Relaxed structures: Rh2InP

Films of Rh2InP with (100) faces were cut to different thicknesses. Each has the bulk's composition, and bare surfaces. Indices refer to the conventional cell of the ordered crystal (Pmmn). The in-plane lattice was held at the bulk's, and all atoms relaxed.

Rh2InP (Pmmn), relaxed in PBEsol:
{"group": "Pmmn", "origin": 2, "cell": {"a": 3.547, "b": 5.592, "c": 6.483}, "sites": [["In", "2a", 0.25, 0.25, 0.4383], ["P", "2b", 0.25, 0.75, 0.1032], ["Rh", "4e", 0.25, 0.0044, 0.8186]]}

The (100) surface of Rh2InP (Pmmn), 3.5 Å film, relaxed in r2SCAN:
8
Lattice="5.6275 0 0 0 6.5404 0 0 0 14.7733" pbc="T T F"
P 0 0 6.219
In 2.814 3.27 6.355
Rh 1.407 1.337 7.387
Rh 4.221 1.337 7.387
Rh 1.407 5.203 7.387
Rh 4.221 5.203 7.387
In 0 3.27 8.418
P 2.814 0 8.555

The (100) surface of Rh2InP (Pmmn), 3.5 Å film, relaxed in PBEsol:
8
Lattice="5.5917 0 0 0 6.4829 0 0 0 14.7733" pbc="T T F"
P 0 0 6.216
In 2.796 3.241 6.323
Rh 1.398 1.333 7.387
Rh 4.194 1.333 7.387
Rh 1.398 5.149 7.387
Rh 4.194 5.149 7.387
In 0 3.241 8.451
P 2.796 0 8.558

The (100) surface of Rh2InP (Pmmn), 5.3 Å film, relaxed in r2SCAN:
12
Lattice="5.6275 0 0 0 6.5404 0 0 0 16.5466" pbc="T T F"
P 0 6.013 6.5
Rh 1.44 1.189 6.645
Rh 4.188 1.189 6.645
In 2.814 3.578 6.621
P 2.814 0.625 8.273
In 0 2.847 8.273
Rh 1.39 5.33 8.273
Rh 4.237 5.33 8.273
Rh 1.44 1.189 9.902
Rh 4.188 1.189 9.902
In 2.814 3.578 9.926
P 0 6.013 10.047

The (100) surface of Rh2InP (Pmmn), 5.3 Å film, relaxed in PBEsol:
12
Lattice="5.5917 0 0 0 6.4829 0 0 0 16.5466" pbc="T T F"
P 0 5.942 6.499
Rh 1.424 1.182 6.646
Rh 4.167 1.182 6.646
In 2.796 3.548 6.627
P 2.796 0.63 8.273
In 0 2.83 8.273
Rh 1.382 5.285 8.273
Rh 4.209 5.285 8.273
Rh 1.424 1.182 9.9
Rh 4.167 1.182 9.9
In 2.796 3.548 9.92
P 0 5.942 10.048

The (100) surface of Rh2InP (Pmmn), 7.1 Å film, relaxed in r2SCAN:
16
Lattice="5.6275 0 0 0 6.5404 0 0 0 18.3199" pbc="T T F"
P 0 6.087 6.477
Rh 1.445 1.252 6.707
Rh 4.183 1.252 6.707
In 2.814 3.583 6.69
In 0 2.924 8.199
Rh 1.386 5.369 8.212
Rh 4.241 5.369 8.212
P 2.814 0.666 8.324
P 0 5.875 9.996
Rh 1.428 1.171 10.108
Rh 4.2 1.171 10.108
In 2.814 3.616 10.121
In 0 2.957 11.63
Rh 1.369 5.288 11.613
Rh 4.258 5.288 11.613
P 2.814 0.453 11.843

The (100) surface of Rh2InP (Pmmn), 7.1 Å film, relaxed in PBEsol:
16
Lattice="5.5917 0 0 0 6.4829 0 0 0 18.3199" pbc="T T F"
P 0 6.014 6.48
Rh 1.43 1.242 6.703
Rh 4.162 1.242 6.703
In 2.796 3.556 6.688
In 0 2.892 8.226
Rh 1.381 5.322 8.22
Rh 4.211 5.322 8.22
P 2.796 0.674 8.323
P 0 5.809 9.997
Rh 1.415 1.16 10.1
Rh 4.177 1.16 10.1
In 2.796 3.59 10.094
In 0 2.927 11.632
Rh 1.366 5.241 11.617
Rh 4.226 5.241 11.617
P 2.796 0.468 11.84
